Relaxed structures from a DFT study of these cases:
- tetrakis(dimethylamido)molybdenum adsorbed on a full inhibitor layer of acetylacetone (enol) (bound by Hacac + OH* → C5H7O2* + H2O; 3.6 per nm²) on amorphous Al2O3 with 7.2 OH per nm²
- the reaction [C5H7O2]* + Mo(NMe2)4 → NMe2* + [C5H7O2]Mo(NMe2)3* (Mo(NMe2)4 = tetrakis(dimethylamido)molybdenum) at a full inhibitor layer of acetylacetone (enol) (bound by Hacac + OH* → C5H7O2* + H2O; 3.6 per nm²) on amorphous Al2O3 with 7.2 OH per nm²
- the reaction O-H* + Mo(NMe2)4 → O-Mo(NMe2)3* + HNMe2 (Mo(NMe2)4 = tetrakis(dimethylamido)molybdenum) at a full inhibitor layer of acetylacetone (enol) (bound by Hacac + OH* → C5H7O2* + H2O; 3.6 per nm²) on amorphous Al2O3 with 7.2 OH per nm²
- tetrakis(dimethylamido)molybdenum adsorbed on a full inhibitor layer of acetylacetone (enol) (bound by Hacac + OH* → C5H7O2* + H2O; 3.6 per nm²), less one molecule per cell, on amorphous Al2O3 with 7.2 OH per nm²
- the reaction O-H* + Mo(NMe2)4 → O-Mo(NMe2)3* + HNMe2 (Mo(NMe2)4 = tetrakis(dimethylamido)molybdenum) at a full inhibitor layer of acetylacetone (enol) (bound by Hacac + OH* → C5H7O2* + H2O; 3.6 per nm²), less one molecule per cell, on amorphous Al2O3 with 7.2 OH per nm²
- the reaction [C5H7O2]* + Mo(NMe2)4 → NMe2* + [C5H7O2]Mo(NMe2)3* (Mo(NMe2)4 = tetrakis(dimethylamido)molybdenum) at a full inhibitor layer of acetylacetone (enol) (bound by Hacac + OH* → C5H7O2* + H2O; 3.6 per nm²), less one molecule per cell, on amorphous Al2O3 with 7.2 OH per nm²

They can include metastable forms and reference structures, such as a clean host or a free molecule. Learned potentials proposed many of the starting structures, and made any amorphous part.

A slab (Al36C28H62MoN4O65), relaxed in r2SCAN+rVV10 with the first 52 atoms held:
196
Lattice="10.3634 0 0 -0.0736 10.699 0 0 0 32.5" pbc="T T F"
H 0.559 4.656 6
H 9.607 0.713 6.199
H 5.632 10.403 6.731
O 0.467 5.129 6.829
O 9.748 10.666 6.761
H 9.216 6.821 7.071
O 5.081 10.394 7.52
H 5.85 3.325 7.611
H 1.074 0.032 7.696
O 8.667 6.339 7.703
O 9.895 2.857 7.856
O 7.309 9.059 7.923
O 7.394 1.112 8.008
O 5.21 2.731 8.013
O 2.407 3.369 8.13
Al 9.449 4.684 8.081
Al 1.776 5.05 8.104
O 2.843 6.349 8.106
Al 8.641 10.293 8.097
O 1.708 0.529 8.281
Al 1.059 2.227 8.485
Al 5.694 1.061 8.626
O 7.882 4.029 8.639
O 9.609 8.793 8.656
Al 8.473 2.212 8.85
Al 5.698 9.097 8.78
Al 8.071 7.672 8.858
O 3.776 9.044 9.201
Al 3.864 3.176 9.336
O 0.419 4.942 9.326
O 9.387 0.712 9.424
Al 3.141 7.388 9.432
O 4.031 1.361 9.509
O 6.329 7.542 9.528
Al 2.936 10.63 9.5
O 5.972 10.427 9.972
Al 6.879 4.149 10.114
O 0.801 2.328 10.245
O 5.134 4.168 10.174
Al 10.305 8.272 10.16
O 1.593 7.613 10.329
O 9.011 7.104 10.36
O 7.605 2.534 10.503
O 2.728 4.054 10.619
Al 0.226 0.58 10.739
O 4.096 6.629 10.674
Al 0.954 4.024 10.781
O 1.936 10.629 10.955
O 7.274 5.504 11.122
Al 5.875 6.843 11.183
O 9.971 9.604 11.252
Al 4.009 4.947 11.604
Al 5.909 10.121 11.648
Al 8.882 5.947 11.721
O 10.024 4.574 11.92
Al 8.032 1.826 12.088
Al 2.001 7.264 12.055
O 9.723 1.274 12.224
O 6.416 8.443 12.207
O 2.478 5.645 12.533
O 4.411 10.497 12.523
O 6.879 0.587 12.584
O 5.234 5.973 12.608
O 0.276 7.413 12.623
O 4.558 3.532 12.728
Al 2.558 10.414 12.69
Al 10.101 9.119 12.892
O 2.734 8.549 13.026
O 7.73 3.163 13.192
O 2.358 1.381 13.382
O 8.62 5.93 13.588
O 0.836 10.241 13.585
Al 6.057 3.292 13.747
Al 0.327 1.224 13.767
Al 3.542 2.566 13.821
Al 9.564 4.31 13.794
Al 7.117 8.447 13.891
O 0.377 2.982 14.027
O 8.874 8.542 14.001
Al 5.395 0.195 14.058
Al 2.293 5.318 14.256
Al 5.17 6.099 14.306
Al 10.016 6.999 14.38
O 5.109 1.878 14.479
H 1.211 3.263 14.499
O 0.585 5.495 14.53
O 2.744 3.758 14.796
O 3.517 6.556 14.808
O 6.52 7.108 14.845
O 6.707 9.946 14.777
O 6.036 4.653 14.867
Al 2.915 8.3 14.855
O 3.943 9.897 14.959
O 9.353 1.1 15.065
O 1.049 8.084 15.128
O 8.694 4.142 15.448
Al 7.55 5.573 15.369
H 0.621 8.872 15.513
Al 8.011 10.653 15.801
H 3.983 10.109 15.925
O 9.059 6.69 16.053
O 7.388 1.596 16.232
Al 8.978 2.566 16.181
O 9.535 9.72 16.456
O 0.409 2.609 16.737
O 3.177 8.341 16.683
H 1.563 0.057 16.83
H 0.961 5.584 16.829
H 6.69 1.726 16.878
H 2.803 3.529 16.954
O 6.807 5.684 17.131
H 1.146 7.289 17.119
C 9.529 6.489 17.258
H 2.976 5.89 17.385
C 0.62 6.406 17.467
O 7.188 10.008 17.473
O 4.136 0.089 17.596
H 4.695 6.087 17.563
C 9.982 10.123 17.597
H 2.882 1.959 17.692
C 1.079 10.297 17.731
C 0.98 2.914 17.837
C 2.467 2.965 17.829
C 3.606 7.893 17.796
H 1.575 9.335 17.857
O 8.51 2.909 18.016
C 3.73 6.411 17.962
C 7.352 5.969 18.234
C 8.707 6.286 18.346
H 0.85 6.186 18.505
H 1.386 0.217 18.596
C 7.781 10.119 18.589
C 3.973 10.185 18.679
C 9.156 10.355 18.686
H 2.864 3.386 18.753
C 3.903 8.766 18.835
C 9.236 3.081 19.047
C 0.263 3.155 19.016
H 3.671 6.115 19.01
H 9.165 6.273 19.325
H 5.844 5.076 19.47
C 6.518 5.932 19.479
H 5.9 6.835 19.5
H 9.602 10.588 19.644
H 6.232 9.224 19.742
H 4.038 8.352 19.827
C 6.985 10.004 19.85
C 3.946 0.323 19.94
H 4.565 1.217 19.856
H 0.805 3.358 19.929
H 6.526 0.242 20.024
H 2.909 0.664 20.024
H 0.215 8.252 19.975
H 7.533 3.59 20.233
C 8.511 3.133 20.36
H 7.141 5.923 20.371
H 1.316 6.967 20.506
H 1.812 8.659 20.633
H 8.351 2.105 20.701
C 0.961 7.984 20.736
H 7.628 9.805 20.708
H 4.109 10.468 20.849
H 9.082 3.654 21.13
H 0.225 1.216 21.257
H 8.78 7.669 21.482
H 1.862 1.032 21.923
H 9.703 6.235 21.961
N 0.418 8.045 22.082
C 0.824 1.25 22.18
C 9.54 7.301 22.189
H 4.677 8.59 22.224
H 3.311 7.483 22.469
H 0.775 2.284 22.555
H 8.653 0.579 22.766
C 3.892 8.283 22.933
H 4.602 0.189 23.169
N 0.358 0.314 23.187
H 9.136 7.374 23.201
N 3.027 9.401 23.267
Mo 1.094 9.262 23.429
C 9.365 0.615 23.607
H 4.404 7.876 23.818
C 3.78 10.488 23.87
H 9.301 1.624 24.039
H 3.179 0.603 24.145
H 8.963 10.598 24.362
H 0.709 6.572 24.663
H 4.321 10.165 24.772
N 0.64 8.599 25.194
C 0.657 7.192 25.559
H 10.109 6.919 26.111
H 0.646 10.502 26.073
H 1.513 6.945 26.204
C 0.624 9.453 26.371
H 1.481 9.26 27.034
H 10.076 9.285 26.962

A slab (Al36C28H62MoN4O65), relaxed in r2SCAN+rVV10 with the first 52 atoms held:
196
Lattice="10.3634 0 0 -0.0736 10.699 0 0 0 32.5" pbc="T T F"
H 0.559 4.656 6
H 9.607 0.713 6.199
H 5.632 10.403 6.731
O 0.467 5.129 6.829
O 9.748 10.666 6.761
H 9.216 6.821 7.071
O 5.081 10.394 7.52
H 5.85 3.325 7.611
H 1.074 0.032 7.696
O 8.667 6.339 7.703
O 9.895 2.857 7.856
O 7.309 9.059 7.923
O 7.394 1.112 8.008
O 5.21 2.731 8.013
O 2.407 3.369 8.13
Al 9.449 4.684 8.081
Al 1.776 5.05 8.104
O 2.843 6.349 8.106
Al 8.641 10.293 8.097
O 1.708 0.529 8.281
Al 1.059 2.227 8.485
Al 5.694 1.061 8.626
O 7.882 4.029 8.639
O 9.609 8.793 8.656
Al 8.473 2.212 8.85
Al 5.698 9.097 8.78
Al 8.071 7.672 8.858
O 3.776 9.044 9.201
Al 3.864 3.176 9.336
O 0.419 4.942 9.326
O 9.387 0.712 9.424
Al 3.141 7.388 9.432
O 4.031 1.361 9.509
O 6.329 7.542 9.528
Al 2.936 10.63 9.5
O 5.972 10.427 9.972
Al 6.879 4.149 10.114
O 0.801 2.328 10.245
O 5.134 4.168 10.174
Al 10.305 8.272 10.16
O 1.593 7.613 10.329
O 9.011 7.104 10.36
O 7.605 2.534 10.503
O 2.728 4.054 10.619
Al 0.226 0.58 10.739
O 4.096 6.629 10.674
Al 0.954 4.024 10.781
O 1.936 10.629 10.955
O 7.274 5.504 11.122
Al 5.875 6.843 11.183
O 9.971 9.604 11.252
Al 4.009 4.947 11.604
Al 5.911 10.119 11.647
Al 8.882 5.949 11.723
O 10.026 4.579 11.921
Al 8.034 1.825 12.086
Al 2.002 7.263 12.057
O 9.725 1.274 12.221
O 6.419 8.44 12.206
O 2.478 5.645 12.539
O 4.413 10.495 12.52
O 6.881 0.587 12.58
O 5.233 5.975 12.608
O 0.276 7.412 12.626
O 4.557 3.529 12.723
Al 2.561 10.411 12.69
Al 10.101 9.118 12.891
O 2.737 8.548 13.027
O 7.73 3.162 13.187
O 2.361 1.379 13.384
O 8.623 5.932 13.594
O 0.836 10.242 13.583
Al 6.057 3.291 13.738
Al 0.334 1.228 13.76
Al 3.544 2.566 13.821
Al 9.571 4.313 13.796
Al 7.117 8.441 13.89
O 0.388 2.987 14.012
O 8.875 8.542 14.004
Al 5.398 0.195 14.053
Al 2.293 5.319 14.264
Al 5.169 6.096 14.307
Al 10.02 7.001 14.389
O 5.113 1.877 14.475
H 1.214 3.265 14.498
O 0.586 5.497 14.547
O 2.75 3.759 14.798
O 3.518 6.556 14.816
O 6.52 7.105 14.849
O 6.71 9.944 14.766
O 6.035 4.65 14.857
Al 2.921 8.3 14.859
O 3.948 9.898 14.956
O 9.359 1.11 15.056
O 1.057 8.087 15.129
O 8.692 4.138 15.442
Al 7.548 5.566 15.365
H 0.625 8.882 15.498
Al 8.028 10.643 15.779
H 3.99 10.114 15.921
O 9.052 6.69 16.071
O 7.394 1.575 16.236
Al 8.973 2.565 16.178
O 9.567 9.721 16.413
O 0.404 2.652 16.72
O 3.191 8.347 16.689
H 1.569 0.118 16.751
H 6.69 1.696 16.876
H 2.78 3.566 16.975
H 0.97 5.638 16.958
O 6.804 5.623 17.124
H 1.104 7.364 17.122
C 9.504 6.516 17.286
O 7.228 9.95 17.438
H 2.96 5.915 17.457
C 0.595 6.497 17.526
C 10.016 10.146 17.548
O 4.168 0.115 17.578
H 4.683 6.105 17.604
H 2.913 1.98 17.669
C 1.111 10.352 17.661
C 0.976 2.865 17.84
C 2.462 2.967 17.833
C 3.611 7.922 17.815
H 1.628 9.402 17.778
O 8.502 2.897 18.021
C 3.727 6.443 18.013
C 7.344 5.873 18.237
C 8.678 6.265 18.363
H 1.421 0.279 18.519
H 0.813 6.36 18.583
C 7.826 10.054 18.55
C 9.191 10.359 18.64
C 4.005 10.223 18.669
H 2.844 3.372 18.771
C 3.909 8.81 18.841
C 0.26 2.972 19.037
C 9.231 2.946 19.061
H 3.681 6.171 19.069
H 9.13 6.257 19.345
H 5.844 4.862 19.382
C 6.52 5.711 19.479
H 5.909 6.609 19.605
H 6.283 9.083 19.641
H 9.635 10.602 19.594
H 4.698 1.234 19.827
H 4.039 8.409 19.839
C 7.055 9.832 19.811
C 4.026 0.379 19.924
H 3.012 0.786 20.014
H 0.801 3.061 19.968
H 6.624 0.059 20.098
H 7.464 3.158 20.249
C 8.521 2.943 20.386
H 7.148 5.603 20.362
H 1.602 5.037 20.523
H 1.699 7.819 20.471
H 1.434 9.564 20.524
H 0.05 8.464 20.604
H 7.712 9.535 20.629
H 8.616 1.949 20.836
H 4.168 10.52 20.836
C 1.093 8.601 20.929
H 8.965 3.657 21.082
H 3.945 4.543 21.289
C 1.378 5.223 21.582
H 0.539 5.919 21.632
H 5.003 7.405 21.715
H 1.06 4.264 22.021
H 5.48 9.085 22.05
C 3.623 4.812 22.307
N 2.535 5.774 22.266
N 1.198 8.55 22.377
C 5.273 8.106 22.507
H 0.831 10.626 22.639
H 9.762 9.588 22.743
H 3.327 3.879 22.809
H 4.48 5.233 22.835
H 6.215 7.759 22.96
C 0.471 9.647 22.99
Mo 2.441 7.397 23.32
N 4.215 8.175 23.496
H 0.569 9.61 24.076
H 4.714 10.147 24.117
C 4.531 9.145 24.533
H 10.117 7.206 24.622
N 1.784 6.997 25.104
H 5.437 8.851 25.083
H 3.709 9.211 25.248
C 0.38 6.823 25.43
H 0.124 5.766 25.595
H 3.689 6.557 25.863
C 2.64 6.447 26.143
H 2.439 5.38 26.321
H 0.119 7.368 26.349
H 2.483 6.971 27.096

A slab (Al36C28H62MoN4O65), relaxed in r2SCAN+rVV10 with the first 52 atoms held:
196
Lattice="10.3634 0 0 -0.0736 10.699 0 0 0 32.5" pbc="T T F"
H 0.559 4.656 6
H 9.607 0.713 6.199
H 5.632 10.403 6.731
O 0.467 5.129 6.829
O 9.748 10.666 6.761
H 9.216 6.821 7.071
O 5.081 10.394 7.52
H 5.85 3.325 7.611
H 1.074 0.032 7.696
O 8.667 6.339 7.703
O 9.895 2.857 7.856
O 7.309 9.059 7.923
O 7.394 1.112 8.008
O 5.21 2.731 8.013
O 2.407 3.369 8.13
Al 9.449 4.684 8.081
Al 1.776 5.05 8.104
O 2.843 6.349 8.106
Al 8.641 10.293 8.097
O 1.708 0.529 8.281
Al 1.059 2.227 8.485
Al 5.694 1.061 8.626
O 7.882 4.029 8.639
O 9.609 8.793 8.656
Al 8.473 2.212 8.85
Al 5.698 9.097 8.78
Al 8.071 7.672 8.858
O 3.776 9.044 9.201
Al 3.864 3.176 9.336
O 0.419 4.942 9.326
O 9.387 0.712 9.424
Al 3.141 7.388 9.432
O 4.031 1.361 9.509
O 6.329 7.542 9.528
Al 2.936 10.63 9.5
O 5.972 10.427 9.972
Al 6.879 4.149 10.114
O 0.801 2.328 10.245
O 5.134 4.168 10.174
Al 10.305 8.272 10.16
O 1.593 7.613 10.329
O 9.011 7.104 10.36
O 7.605 2.534 10.503
O 2.728 4.054 10.619
Al 0.226 0.58 10.739
O 4.096 6.629 10.674
Al 0.954 4.024 10.781
O 1.936 10.629 10.955
O 7.274 5.504 11.122
Al 5.875 6.843 11.183
O 9.971 9.604 11.252
Al 4.009 4.947 11.604
Al 8.882 5.947 11.721
Al 5.906 10.124 11.651
O 10.025 4.575 11.92
Al 8.033 1.827 12.088
Al 2.003 7.266 12.059
O 9.724 1.274 12.223
O 6.415 8.444 12.204
O 2.476 5.644 12.532
O 4.408 10.49 12.536
O 6.875 0.594 12.581
O 5.234 5.971 12.605
O 0.279 7.416 12.627
O 4.557 3.53 12.728
Al 2.553 10.411 12.69
Al 10.098 9.12 12.892
O 2.736 8.549 13.037
O 7.73 3.163 13.191
O 2.356 1.38 13.38
O 8.621 5.933 13.585
O 0.836 10.24 13.584
Al 6.058 3.287 13.747
Al 0.327 1.222 13.767
Al 3.538 2.566 13.82
Al 9.567 4.314 13.792
Al 7.115 8.447 13.887
O 0.375 2.98 14.033
O 8.873 8.545 14.003
Al 5.387 0.194 14.067
Al 2.291 5.316 14.255
Al 5.17 6.096 14.303
Al 10.014 7.001 14.385
O 5.102 1.878 14.483
H 1.211 3.261 14.503
O 0.585 5.499 14.533
O 2.74 3.756 14.797
O 3.516 6.552 14.801
O 6.518 7.108 14.838
O 6.701 9.946 14.768
O 6.036 4.651 14.863
Al 2.914 8.292 14.87
O 3.94 9.899 14.991
O 9.355 1.088 15.06
O 1.047 8.089 15.138
O 8.702 4.147 15.443
Al 7.55 5.572 15.365
H 0.621 8.875 15.528
Al 7.998 10.664 15.793
H 3.988 10.073 15.958
O 9.049 6.692 16.052
O 7.383 1.625 16.193
Al 8.987 2.567 16.167
O 9.5 9.718 16.487
O 0.416 2.569 16.733
O 3.195 8.316 16.696
H 6.694 1.769 16.845
H 2.835 3.393 16.943
H 0.909 5.528 16.908
H 1.487 10.623 16.922
O 6.791 5.692 17.115
H 1.135 7.246 17.067
H 2.945 5.796 17.226
C 9.504 6.501 17.266
O 7.136 10.07 17.438
H 4.655 5.984 17.479
C 0.592 6.404 17.484
C 9.927 10.099 17.643
H 2.859 1.86 17.78
C 0.985 2.878 17.833
C 2.473 2.885 17.842
C 3.553 7.773 17.795
C 1.025 10.214 17.822
C 3.676 6.282 17.861
O 3.974 10.68 17.868
O 8.513 2.921 17.993
H 1.475 9.237 18.003
C 7.314 6.003 18.221
C 8.669 6.318 18.347
H 0.825 6.254 18.534
C 7.695 10.21 18.569
H 1.331 0.156 18.671
H 2.869 3.348 18.746
C 9.077 10.373 18.706
H 3.58 5.92 18.885
C 3.786 8.557 18.917
C 3.834 9.988 18.887
C 9.235 3.114 19.024
C 0.264 3.163 19
H 9.114 6.321 19.331
C 6.451 6.006 19.444
H 5.812 6.893 19.402
H 5.797 5.135 19.46
H 9.502 10.614 19.672
H 6.255 0.395 19.753
H 6.18 9.342 19.77
C 6.832 10.217 19.786
H 0.804 3.377 19.911
H 3.871 8.064 19.879
H 0.125 8.273 20.005
H 4.035 1.028 20.161
H 7.584 3.793 20.193
C 3.65 10.684 20.225
C 8.5 3.223 20.326
H 7.049 6.054 20.352
H 2.588 10.655 20.488
H 8.209 2.213 20.635
H 0.912 6.848 20.706
H 7.421 10.231 20.702
C 0.709 7.919 20.866
H 1.666 8.441 20.871
H 4.184 10.178 21.032
H 9.111 3.657 21.116
H 0.192 1.349 21.298
H 8.439 7.947 21.259
H 9.096 6.448 21.938
C 9.042 7.539 22.085
N 0.008 8.122 22.122
H 1.721 1.088 22.163
C 0.668 1.342 22.29
H 8.413 0.818 22.562
H 4.173 8.342 22.593
H 0.612 2.37 22.68
H 2.744 7.33 22.878
H 8.519 7.726 23.026
N 0.037 0.408 23.206
C 3.362 8.122 23.305
C 9.023 0.781 23.478
Mo 0.615 9.305 23.531
H 4.155 10.682 23.506
N 2.556 9.303 23.559
H 8.968 1.777 23.94
H 8.567 0.062 24.162
H 3.834 7.739 24.222
C 3.345 10.356 24.176
H 2.788 0.523 24.389
H -0.046 6.66 24.72
H 3.813 10.025 25.114
N 10.296 8.69 25.241
C 10.2 7.287 25.606
H 9.221 7.064 26.054
H 10.283 10.596 26.108
H 0.603 6.998 26.34
C 10.18 9.551 26.405
H 9.201 9.428 26.889
H 0.583 9.328 27.162

A slab (Al36C20H38O65), relaxed in r2SCAN+rVV10 with the first 52 atoms held:
159
Lattice="10.3634 0 0 -0.0736 10.699 0 0 0 30" pbc="T T F"
H 0.559 4.656 6
H 9.607 0.713 6.199
H 5.632 10.403 6.731
O 0.467 5.129 6.829
O 9.748 10.666 6.761
H 9.216 6.821 7.071
O 5.081 10.394 7.52
H 5.85 3.325 7.611
H 1.074 0.032 7.696
O 8.667 6.339 7.703
O 9.895 2.857 7.856
O 7.309 9.059 7.923
O 7.394 1.112 8.008
O 5.21 2.731 8.013
O 2.407 3.369 8.13
Al 9.449 4.684 8.081
Al 1.776 5.05 8.104
O 2.843 6.349 8.106
Al 8.641 10.293 8.097
O 1.708 0.529 8.281
Al 1.059 2.227 8.485
Al 5.694 1.061 8.626
O 7.882 4.029 8.639
O 9.609 8.793 8.656
Al 8.473 2.212 8.85
Al 5.698 9.097 8.78
Al 8.071 7.672 8.858
O 3.776 9.044 9.201
Al 3.864 3.176 9.336
O 0.419 4.942 9.326
O 9.387 0.712 9.424
Al 3.141 7.388 9.432
O 4.031 1.361 9.509
O 6.329 7.542 9.528
Al 2.936 10.63 9.5
O 5.972 10.427 9.972
Al 6.879 4.149 10.114
O 0.801 2.328 10.245
O 5.134 4.168 10.174
Al 10.305 8.272 10.16
O 1.593 7.613 10.329
O 9.011 7.104 10.36
O 7.605 2.534 10.503
O 2.728 4.054 10.619
Al 0.226 0.58 10.739
O 4.096 6.629 10.674
Al 0.954 4.024 10.781
O 1.936 10.629 10.955
O 7.274 5.504 11.122
Al 5.875 6.843 11.183
O 9.971 9.604 11.252
Al 4.009 4.947 11.604
Al 5.909 10.122 11.65
Al 8.882 5.948 11.723
O 10.026 4.577 11.922
Al 8.035 1.827 12.087
Al 2.003 7.265 12.058
O 9.725 1.275 12.221
O 6.417 8.442 12.205
O 2.476 5.644 12.536
O 4.41 10.492 12.532
O 6.878 0.592 12.579
O 5.234 5.972 12.606
O 0.278 7.413 12.627
O 4.558 3.527 12.724
Al 2.556 10.411 12.69
Al 10.1 9.118 12.891
O 2.737 8.549 13.033
O 7.732 3.163 13.189
O 2.359 1.379 13.382
O 8.623 5.931 13.592
O 0.835 10.241 13.583
Al 6.059 3.288 13.741
Al 0.33 1.226 13.763
Al 3.543 2.565 13.819
Al 9.569 4.313 13.797
Al 7.116 8.443 13.888
O 0.384 2.985 14.022
O 8.874 8.543 14.003
Al 5.392 0.194 14.063
Al 2.291 5.318 14.261
Al 5.17 6.095 14.304
Al 10.017 7.001 14.389
O 5.109 1.878 14.48
H 1.216 3.263 14.498
O 0.586 5.499 14.548
O 2.747 3.757 14.795
O 3.518 6.553 14.806
O 6.518 7.106 14.842
O 6.707 9.947 14.763
O 6.036 4.649 14.858
Al 2.92 8.295 14.865
O 3.946 9.899 14.982
O 9.354 1.101 15.053
O 1.052 8.09 15.131
O 8.698 4.141 15.446
Al 7.548 5.567 15.367
H 0.626 8.886 15.502
Al 8.015 10.651 15.785
H 3.993 10.081 15.948
O 9.043 6.695 16.063
O 7.398 1.595 16.233
Al 8.987 2.565 16.178
O 9.538 9.72 16.442
O 0.422 2.593 16.724
O 3.195 8.328 16.692
H 1.565 0.016 16.834
H 6.71 1.725 16.89
H 2.835 3.445 16.93
H 0.913 5.597 17.022
O 6.788 5.654 17.118
H 1.099 7.325 17.073
H 2.925 5.835 17.285
C 9.481 6.548 17.288
O 7.183 9.989 17.426
H 4.639 6.018 17.51
C 0.568 6.502 17.535
C 9.972 10.11 17.593
H 2.887 1.891 17.718
C 1.067 10.282 17.741
O 4.1 0.008 17.772
C 1.001 2.882 17.825
C 2.489 2.909 17.818
C 3.549 7.816 17.805
C 3.666 6.327 17.903
H 1.557 9.323 17.902
O 8.53 2.912 18.014
C 7.302 5.966 18.228
C 8.637 6.349 18.361
H 1.368 0.226 18.588
H 0.787 6.422 18.597
C 7.755 10.101 18.553
H 2.889 3.348 18.731
C 9.13 10.33 18.674
C 3.882 10.058 18.82
H 3.582 5.983 18.933
C 3.787 8.632 18.904
C 0.29 3.121 19.008
C 9.262 3.063 19.044
H 9.072 6.381 19.349
H 5.815 5.001 19.428
C 6.448 5.888 19.456
H 5.789 6.76 19.468
H 9.564 10.565 19.636
H 6.209 9.182 19.678
C 6.919 10.002 19.784
H 6.404 0.218 19.885
H 0.838 3.304 19.922
H 3.87 8.169 19.881
H 4.314 1.098 20.04
C 3.83 0.126 20.126
H 7.58 3.593 20.249
H 2.767 0.298 20.323
C 8.547 3.109 20.362
H 7.052 5.901 20.361
H 8.361 2.078 20.681
H 7.527 9.872 20.679
H 4.158 10.273 20.978
H 9.134 3.602 21.135

A slab (Al36C28H62MoN4O65), relaxed in r2SCAN+rVV10 with the first 52 atoms held:
196
Lattice="10.3634 0 0 -0.0736 10.699 0 0 0 32.5" pbc="T T F"
H 0.559 4.656 6
H 9.607 0.713 6.199
H 5.632 10.403 6.731
O 0.467 5.129 6.829
O 9.748 10.666 6.761
H 9.216 6.821 7.071
O 5.081 10.394 7.52
H 5.85 3.325 7.611
H 1.074 0.032 7.696
O 8.667 6.339 7.703
O 9.895 2.857 7.856
O 7.309 9.059 7.923
O 7.394 1.112 8.008
O 5.21 2.731 8.013
O 2.407 3.369 8.13
Al 9.449 4.684 8.081
Al 1.776 5.05 8.104
O 2.843 6.349 8.106
Al 8.641 10.293 8.097
O 1.708 0.529 8.281
Al 1.059 2.227 8.485
Al 5.694 1.061 8.626
O 7.882 4.029 8.639
O 9.609 8.793 8.656
Al 8.473 2.212 8.85
Al 5.698 9.097 8.78
Al 8.071 7.672 8.858
O 3.776 9.044 9.201
Al 3.864 3.176 9.336
O 0.419 4.942 9.326
O 9.387 0.712 9.424
Al 3.141 7.388 9.432
O 4.031 1.361 9.509
O 6.329 7.542 9.528
Al 2.936 10.63 9.5
O 5.972 10.427 9.972
Al 6.879 4.149 10.114
O 0.801 2.328 10.245
O 5.134 4.168 10.174
Al 10.305 8.272 10.16
O 1.593 7.613 10.329
O 9.011 7.104 10.36
O 7.605 2.534 10.503
O 2.728 4.054 10.619
Al 0.226 0.58 10.739
O 4.096 6.629 10.674
Al 0.954 4.024 10.781
O 1.936 10.629 10.955
O 7.274 5.504 11.122
Al 5.875 6.843 11.183
O 9.971 9.604 11.252
Al 4.009 4.947 11.604
Al 5.909 10.146 11.64
Al 8.902 5.907 11.734
O 10.035 4.542 11.952
O 9.763 1.378 12.126
Al 8.059 1.86 12.121
Al 1.986 7.268 12.066
O 6.399 8.446 12.152
O 4.403 10.503 12.516
O 6.838 0.655 12.575
O 2.469 5.649 12.56
O 5.224 5.989 12.621
O 0.252 7.409 12.649
O 4.591 3.556 12.747
Al 2.557 10.43 12.663
Al 10.085 9.147 12.918
O 2.733 8.545 13.034
O 2.357 1.442 13.316
O 7.778 3.185 13.315
O 0.908 10.248 13.506
O 8.571 5.871 13.641
Al 0.312 1.217 13.674
Al 3.537 2.604 13.808
Al 6.062 3.342 13.808
Al 7.066 8.401 13.813
Al 5.386 0.231 14.018
Al 9.417 4.211 13.983
O 8.82 8.526 13.988
O 0.259 2.902 14.281
Al 2.222 5.326 14.279
Al 5.087 6.127 14.313
Al 9.954 6.964 14.371
O 9.231 0.695 14.518
O 5.113 1.902 14.507
H 1.137 3.245 14.586
O 0.515 5.457 14.589
O 6.616 9.876 14.682
O 2.728 3.773 14.807
O 3.433 6.622 14.839
O 6.435 7.145 14.838
O 5.974 4.705 14.934
Al 2.82 8.359 14.872
O 3.88 9.937 14.946
O 0.97 8.112 15.116
Al 7.448 5.69 15.481
Al 8.096 10.55 15.451
H 0.575 8.776 15.702
O 8.536 4.249 15.796
H 3.858 10.147 15.889
H 0.884 0.254 16.031
H 2.127 1.522 16.012
O 9.011 6.787 16.029
O 7.111 0.658 16.683
C 1.486 0.908 16.657
O 9.156 9.673 16.667
O 2.909 8.663 16.831
H 1.167 7.112 16.938
O 9.796 2.046 16.976
H 4.122 3.824 16.989
H 0.802 5.411 16.99
H 4.67 6.665 17.038
H 3.077 5.946 17.084
H 5.512 2.735 17.175
O 6.713 6.023 17.205
H 2.131 0.335 17.324
Al 8.699 3.418 17.348
C 9.486 6.621 17.25
C 0.619 1.841 17.421
H 4.767 0.407 17.456
C 0.563 6.374 17.45
C 3.763 6.588 17.632
C 4.616 3.113 17.656
C 6.821 0.034 17.769
H 3.919 2.3 17.851
C 3.202 7.947 17.866
C 8.942 9.672 17.935
C 7.254 6.565 18.226
C 5.435 0.142 18.27
C 8.642 6.683 18.332
H 0.467 8.737 18.33
O 7.414 3.108 18.444
H 0.808 6.346 18.509
C 7.694 9.989 18.469
C 1.108 2.451 18.577
H 4.013 6.126 18.572
O 9.799 4.097 18.668
H 5.47 4.592 18.685
H 5.038 9.909 18.728
C 10.109 9.396 18.806
N 4.968 3.746 18.946
H 5.729 7.851 18.938
H 5.331 0.93 19.025
H 1.998 2.038 19.019
H 2.967 4.464 18.973
H 0.259 10.35 18.972
C 0.435 3.493 19.2
C 3.026 8.297 19.204
H 9.08 6.768 19.314
C 6.382 7.066 19.327
O 2.641 10.64 19.34
H 7.471 9.691 19.482
H 9.188 1.231 19.635
C 3.738 4.08 19.645
H 5.745 6.284 19.735
H 9.817 9.009 19.781
H 3.193 7.472 19.89
C 2.649 9.514 19.851
H 3.36 3.169 20.089
H 6.981 7.482 20.134
Mo 6.798 2.938 20.295
H 3.919 4.809 20.435
C 0.806 3.965 20.57
H 1.03 5.036 20.567
C 9.258 1.233 20.721
H 8.758 5.079 20.712
H 10.296 1.454 21.008
H 1.642 3.415 20.99
H 5.121 10.375 20.971
H 6.897 0.137 21.076
H 9.05 0.212 21.082
H 10.297 3.816 21.209
N 5.556 1.747 21.328
N 8.329 2.185 21.277
N 6.807 4.597 21.321
C 2.273 9.382 21.321
H 3.462 1.429 21.432
C 5.907 0.341 21.48
C 8.085 5.263 21.545
H 1.797 8.425 21.543
H 7.948 6.348 21.643
H 1.61 10.202 21.596
H 5.589 6.222 21.947
H 3.171 9.458 21.941
C 4.272 1.942 21.972
H 4.014 2.993 22.058
H 4.886 4.608 22.178
C 5.811 5.173 22.201
H 5.907 0.058 22.544
H 8.563 4.918 22.474
C 8.415 2.182 22.727
H 4.295 1.521 22.99
H 8.175 1.187 23.131
H 9.432 2.426 23.068
H 7.713 2.897 23.154
H 6.175 5.17 23.24
